Relaxed structures: Fm-3m Ag(111) on I4/mmm KAgO(101)

8 cells of Ag(111) on 1 of KAgO(101), with [21-3] along [1-1-1]; the film is strained by −2.3% and −3.3% in the plane and +2.4% along its normal. The learned potential PET-MAD placed the film on the substrate, for up to three pairs of terminations. DFT then relaxed up to 6 Å on each side of the interface, with the rest of the substrate held and the rest of the film rigid, and the same atoms of each slab alone.

The interface (Ag56K16O16), relaxed in r2SCAN+rVV10:
88
Lattice="7.4203 0 0 0.9846 7.3546 0 0 0 44.8" pbc="T T F"
K 4.741 2.208 7.298
O 5.081 4.41 8.262
Ag 5.001 6.348 8.834
K 1.494 1.378 8.897
Ag 6.958 4.114 8.964
O 4.003 0.964 9.466
O 1.416 3.82 9.697
Ag 5.897 0.684 10.25
Ag 1.417 5.769 10.327
K 3.861 3.48 10.452
O 0.369 0.362 10.992
K 2.867 0.197 11.947
K 0.546 2.823 12.007
O 3.017 2.64 12.931
K 7.969 6.973 13.482
Ag 4.923 2.365 13.625
Ag 2.998 4.565 13.625
O 6.829 2.129 14.332
O 3.017 6.486 14.332
Ag 6.848 4.05 15.04
Ag 4.923 6.25 15.04
K 1.877 1.642 15.182
O 6.829 5.976 15.733
K 6 1.09 16.697
K 1.877 5.802 16.697
O 1.048 0.917 17.661
K 6 5.25 18.213
Ag 2.954 0.642 18.355
Ag 1.029 2.842 18.355
O 4.86 0.406 19.062
O 1.048 4.763 19.062
Ag 4.879 2.327 19.77
Ag 2.954 4.527 19.77
K 8.312 7.274 19.912
O 4.864 4.252 20.47
K 7.339 4.097 21.392
K 4.996 6.716 21.488
O 7.479 6.584 22.369
K 4.271 3.361 22.887
Ag 1.963 6.153 22.964
Ag 6.686 1.149 23.084
O 6.745 3.079 23.751
O 3.783 5.697 23.761
K 6.261 5.661 24.654
K 1.702 3.523 24.92
Ag 3.293 7.141 25.201
Ag 6.162 2.241 25.68
O 1.613 1.411 26.271
Ag 3.189 1.74 27.802
Ag 4.632 6.303 27.813
Ag 1.941 7.182 27.815
Ag 5.745 0.749 27.905
Ag 0.42 2.643 27.934
Ag 5.201 3.577 27.881
Ag 7.306 5.367 27.912
Ag 2.551 4.487 27.96
Ag 2.603 0.16 30.247
Ag 7.364 1.068 30.299
Ag 4.69 1.998 30.293
Ag 2.047 2.906 30.287
Ag 6.813 3.825 30.33
Ag 4.155 4.757 30.31
Ag 1.483 5.691 30.308
Ag 6.235 6.592 30.301
Ag 4.224 0.433 32.679
Ag 1.564 1.352 32.679
Ag 6.325 2.271 32.679
Ag 3.665 3.191 32.679
Ag 1.006 4.11 32.679
Ag 5.767 5.029 32.679
Ag 3.107 5.949 32.679
Ag 7.868 6.868 32.679
Ag 5.814 0.733 35.083
Ag 3.155 1.652 35.083
Ag 0.495 2.571 35.083
Ag 5.256 3.49 35.083
Ag 2.596 4.41 35.083
Ag 7.357 5.329 35.083
Ag 4.697 6.249 35.083
Ag 2.038 7.168 35.083
Ag 2.642 0.12 37.502
Ag 7.402 1.04 37.502
Ag 4.743 1.959 37.502
Ag 2.083 2.879 37.502
Ag 6.844 3.798 37.502
Ag 4.184 4.717 37.502
Ag 1.525 5.637 37.502
Ag 6.285 6.556 37.502

The strained slab of Fm-3m Ag(111) alone (Ag40), relaxed in r2SCAN+rVV10:
40
Lattice="7.4203 0 0 0.9846 7.3546 0 0 0 23.04" pbc="T T F"
Ag 5.777 0.778 6.698
Ag 3.116 1.696 6.697
Ag 0.457 2.616 6.697
Ag 5.219 3.534 6.699
Ag 2.559 4.453 6.699
Ag 7.319 5.374 6.698
Ag 4.66 6.292 6.696
Ag 2 7.211 6.696
Ag 2.61 0.155 9.121
Ag 7.371 1.074 9.123
Ag 4.712 1.994 9.123
Ag 2.053 2.913 9.123
Ag 6.813 3.833 9.123
Ag 4.154 4.753 9.123
Ag 1.493 5.671 9.123
Ag 6.254 6.591 9.122
Ag 4.208 0.451 11.522
Ag 1.549 1.371 11.522
Ag 6.31 2.29 11.522
Ag 3.65 3.209 11.522
Ag 0.991 4.129 11.522
Ag 5.751 5.048 11.522
Ag 3.092 5.967 11.522
Ag 7.852 6.887 11.522
Ag 5.799 0.751 13.926
Ag 3.139 1.671 13.926
Ag 0.48 2.59 13.926
Ag 5.24 3.509 13.926
Ag 2.581 4.429 13.926
Ag 7.342 5.348 13.926
Ag 4.682 6.267 13.926
Ag 2.022 7.187 13.926
Ag 2.626 0.139 16.344
Ag 7.387 1.059 16.344
Ag 4.727 1.978 16.344
Ag 2.068 2.897 16.344
Ag 6.829 3.817 16.344
Ag 4.169 4.736 16.344
Ag 1.509 5.655 16.344
Ag 6.27 6.575 16.344
